Relaxed structures: I4/mcm Ta2B(101) on Fm-3m ZrC(100)

4 cells of Ta2B(101) on 8 of ZrC(100), with [1-1-1] along [001]; the film is strained by +2.8% and −1.0% in the plane and −0.4% along its normal. The learned potential PET-MAD placed the film on the substrate, for up to three pairs of terminations. DFT then relaxed up to 6 Å on each side of the interface, with the rest of the substrate held and the rest of the film rigid, and the same atoms of each slab alone.

The interface (28 B, 40 C, 56 Ta and 40 Zr atoms), relaxed in r2SCAN+rVV10:
164
Lattice="3.3272 3.3272 0 -13.3087 13.3087 0 0 0 36" pbc="T T F"
C 1.662 1.66 6.515
C -1.665 4.987 6.515
C 1.662 4.987 6.515
C -4.992 8.315 6.515
C -1.665 8.315 6.515
C -8.319 11.642 6.515
C -4.992 11.642 6.515
C -8.32 14.969 6.515
Zr -0.003 3.326 6.591
Zr 3.324 3.326 6.591
Zr -3.33 6.653 6.591
Zr -0.003 6.653 6.591
Zr -6.657 9.981 6.591
Zr -3.33 9.981 6.591
Zr -9.984 13.308 6.591
Zr -6.657 13.308 6.591
C -0.003 3.325 8.845
C 3.324 3.325 8.845
C -3.33 6.652 8.845
C -0.003 6.652 8.845
C -6.658 9.98 8.845
C -3.33 9.98 8.845
C -9.985 13.307 8.845
C -6.657 13.307 8.845
Zr -1.665 1.665 8.883
Zr 1.662 1.665 8.883
Zr -4.992 4.992 8.883
Zr -1.665 4.992 8.883
Zr -8.319 8.319 8.883
Zr -4.992 8.319 8.883
Zr -11.646 11.646 8.883
Zr -8.319 11.646 8.883
Zr 0 0 11.204
C -1.664 1.664 11.204
C 1.664 1.664 11.204
Zr -3.327 3.327 11.204
Zr 0 3.327 11.204
C -4.991 4.991 11.204
C -1.664 4.991 11.204
Zr -6.654 6.654 11.204
Zr -3.327 6.654 11.204
C -8.318 8.318 11.204
C -4.991 8.318 11.204
Zr -9.982 9.982 11.204
Zr -6.654 9.981 11.204
C -11.645 11.645 11.204
C -8.318 11.645 11.204
Zr -9.982 13.309 11.204
Zr -1.594 1.743 13.518
Zr 1.713 1.72 13.534
Zr -4.98 4.992 13.546
Zr -8.379 11.583 13.543
Zr -5.045 11.574 13.535
Zr -8.326 14.967 13.527
C 0.042 0.048 13.563
C -3.28 3.377 13.593
C 0.072 3.406 13.556
Zr -1.626 5.044 13.557
C -3.319 6.664 13.581
Zr -5.031 8.271 13.561
C -6.714 9.916 13.569
C -3.361 9.941 13.587
C -9.999 13.302 13.575
C -6.708 13.259 13.561
Zr 0.193 3.572 15.807
Zr -6.781 13.146 15.797
Zr -13.188 13.426 15.801
C -1.455 1.844 15.874
Zr -3.187 3.407 15.872
C -4.973 4.986 15.909
Zr -3.313 6.692 15.883
Zr -6.825 9.823 15.858
Zr -3.405 9.88 15.851
C -5.155 11.468 15.885
Zr -10.043 13.303 15.858
C -8.356 14.95 15.889
C 1.771 1.82 16.022
C -1.55 5.078 16.01
C -5.096 8.21 16.02
C -8.458 11.51 15.971
Ta -0.923 2.022 17.933
Ta -4.718 4.935 17.982
Ta -5.154 11.213 17.988
Ta -8.364 14.791 17.966
Ta -8.943 11.156 18.064
Ta 2.104 2.297 18.205
Ta -1.692 5.132 18.235
Ta -5.462 7.983 18.231
B 0.538 4.119 18.483
B -3.262 6.908 18.504
B -7.017 9.725 18.53
B -10.195 13.23 18.519
Ta -2.956 3.003 19.692
Ta -3.497 9.072 19.745
Ta -12.317 13.745 19.743
B 1.86 4.306 19.88
Ta -7.303 11.719 19.881
B -10.526 12.134 19.928
B -2.01 7.056 19.956
B -5.848 9.779 19.972
Ta -0.038 3.132 20.429
Ta -3.952 5.846 20.453
Ta -7.872 8.552 20.478
Ta -9.113 14.005 20.478
Ta 2.518 2.611 21.582
Ta -1.559 5.129 21.6
Ta -5.575 7.733 21.628
Ta -9.735 10.366 21.604
B -3.622 3.907 21.945
B 0.511 1.366 22.008
B -4.318 9.827 21.979
B -8.316 12.323 22.117
Ta -1.903 2.119 22.223
Ta -2.65 8.001 22.233
Ta -6.715 10.533 22.249
Ta -11.056 12.977 22.217
Ta 0.302 3.406 23.475
Ta -3.857 5.902 23.475
Ta -8.016 8.397 23.475
Ta -8.848 14.22 23.475
B -2.076 4.131 23.783
B -6.235 6.626 23.783
B -7.067 12.449 23.783
B -11.226 14.944 23.783
Ta -0.018 0.416 24.097
Ta -0.849 6.238 24.097
Ta -5.008 8.734 24.097
Ta -9.167 11.229 24.097
Ta -1.788 2.167 25.333
Ta -2.62 7.99 25.333
Ta -6.779 10.485 25.333
Ta -10.938 12.981 25.333
B -0.655 4.28 25.509
B -4.814 6.775 25.509
B -8.973 9.27 25.509
B -9.805 15.093 25.509
Ta 1.205 2.561 25.953
Ta -2.954 5.056 25.953
Ta -7.113 7.551 25.953
Ta -7.944 13.374 25.953
Ta 0.121 0.352 27.147
Ta -0.711 6.174 27.147
Ta -4.869 8.67 27.147
Ta -9.028 11.165 27.147
B 1.183 4.46 27.6
B -2.976 6.955 27.6
B -7.135 9.45 27.6
B -11.294 11.946 27.6
Ta -1.073 3.311 27.803
Ta -5.232 5.806 27.803
Ta -6.064 11.629 27.803
Ta -10.223 14.124 27.803
Ta 1.267 2.58 29.037
Ta -2.892 5.075 29.037
Ta -7.051 7.57 29.037
Ta -7.883 13.393 29.037
B -0.901 1.26 29.082
B -1.732 7.082 29.082
B -5.891 9.578 29.082
B -10.05 12.073 29.082
Ta 0.159 5.397 29.529
Ta -4 7.893 29.529
Ta -8.159 10.388 29.529
Ta -12.318 12.883 29.529

The strained slab of I4/mcm Ta2B(101) alone (28 B and 56 Ta atoms), relaxed in r2SCAN+rVV10:
84
Lattice="3.3272 3.3272 0 -13.3087 13.3087 0 0 0 25.6" pbc="T T F"
Ta -0.404 2.363 7.049
Ta -4.563 4.859 7.049
Ta -5.395 10.681 7.049
Ta -9.554 13.176 7.049
B 0.956 4.451 7.516
B -3.202 6.946 7.517
B -7.362 9.442 7.517
B -11.521 11.937 7.517
Ta 2.561 2.755 7.573
Ta -1.598 5.25 7.573
Ta -5.757 7.746 7.573
Ta -9.916 10.241 7.573
Ta -2.807 3.119 8.773
Ta -3.639 8.942 8.773
Ta -7.798 11.437 8.773
Ta -11.957 13.932 8.773
B -1.151 1.286 9.014
B -1.982 7.109 9.013
B -6.141 9.604 9.013
B -10.3 12.1 9.013
Ta 0.188 3.355 9.452
Ta -3.971 5.85 9.452
Ta -8.13 8.345 9.452
Ta -8.962 14.168 9.452
Ta 2.646 2.72 10.619
Ta -1.513 5.215 10.619
Ta -5.672 7.711 10.619
Ta -9.831 10.206 10.619
B 0.596 1.468 11.017
B -3.563 3.963 11.017
B -4.394 9.786 11.017
B -8.553 12.281 11.017
Ta -1.829 2.191 11.259
Ta -2.66 8.014 11.259
Ta -6.819 10.509 11.259
Ta -10.978 13.004 11.259
Ta 0.3 3.425 12.498
Ta -3.859 5.921 12.498
Ta -8.018 8.416 12.498
Ta -8.85 14.239 12.498
B -2.078 4.15 12.805
B -6.237 6.645 12.805
B -7.069 12.468 12.805
B -11.228 14.963 12.805
Ta -0.02 0.435 13.12
Ta -0.852 6.257 13.12
Ta -5.011 8.753 13.12
Ta -9.17 11.248 13.12
Ta -1.791 2.186 14.356
Ta -2.622 8.009 14.356
Ta -6.781 10.504 14.356
Ta -10.94 13 14.356
B -0.657 4.298 14.531
B -4.816 6.794 14.531
B -8.975 9.289 14.531
B -9.807 15.112 14.531
Ta 1.203 2.579 14.975
Ta -2.956 5.075 14.975
Ta -7.115 7.57 14.975
Ta -7.947 13.393 14.975
Ta 0.119 0.371 16.17
Ta -0.713 6.193 16.17
Ta -4.872 8.689 16.17
Ta -9.031 11.184 16.17
B 1.181 4.479 16.622
B -2.978 6.974 16.622
B -7.137 9.469 16.622
B -11.296 11.965 16.622
Ta -1.075 3.33 16.825
Ta -5.234 5.825 16.825
Ta -6.066 11.648 16.825
Ta -10.225 14.143 16.825
B -0.903 1.279 18.104
Ta 1.265 2.599 18.06
Ta -2.894 5.094 18.06
B -1.735 7.101 18.104
Ta -7.053 7.589 18.06
B -5.894 9.597 18.104
B -10.053 12.092 18.104
Ta -7.885 13.412 18.06
Ta 0.157 5.416 18.551
Ta -4.002 7.912 18.551
Ta -8.161 10.407 18.551
Ta -12.32 12.902 18.551
